Relaxed structures: Cr5Ge3C

A uniaxial stress strained Cr5Ge3C along [0001]. Positive strain is tensile. The atoms and the rest of the lattice relaxed, so that the only stress is the imposed one.

Cr5Ge3C (P63/mcm), -1.2% uniaxial strain along [0001], spin-polarized, relaxed in PBEsol (VASP):
{"group": "P6_3/mcm", "cell": {"a": 7.026, "c": 4.848}, "sites": [["C", "2b", 0, 0, 0], ["Cr", "4d", "1/3", "2/3", 0], ["Cr", "6g", 0, 0.2232, 0.25], ["Ge", "6g", 0, 0.404, 0.75]]}

Cr5Ge3C (P63/mcm), -2.4% uniaxial strain along [0001], spin-polarized, relaxed in PBEsol (VASP):
{"group": "P6_3/mcm", "cell": {"a": 7.048, "c": 4.789}, "sites": [["C", "2b", 0, 0, 0], ["Cr", "4d", "1/3", "2/3", 0], ["Cr", "6g", 0, 0.2236, 0.25], ["Ge", "6g", 0, 0.4033, 0.75]]}

Cr5Ge3C (P63/mcm), -3.6% uniaxial strain along [0001], spin-polarized, relaxed in PBEsol (VASP):
{"group": "P6_3/mcm", "cell": {"a": 7.065, "c": 4.731}, "sites": [["C", "2b", 0, 0, 0], ["Cr", "4d", "1/3", "2/3", 0], ["Cr", "6g", 0, 0.2241, 0.25], ["Ge", "6g", 0, 0.4013, 0.75]]}

Cr5Ge3C (P63/mcm), -3.6% uniaxial strain along [0001], other dimensions held, spin-polarized, relaxed in PBEsol (VASP):
{"group": "P6_3/mcm", "cell": {"a": 7.005, "c": 4.731}, "sites": [["C", "2b", 0, 0, 0], ["Cr", "4d", "1/3", "2/3", 0], ["Cr", "6g", 0, 0.2252, 0.25], ["Ge", "6g", 0, 0.4015, 0.75]]}
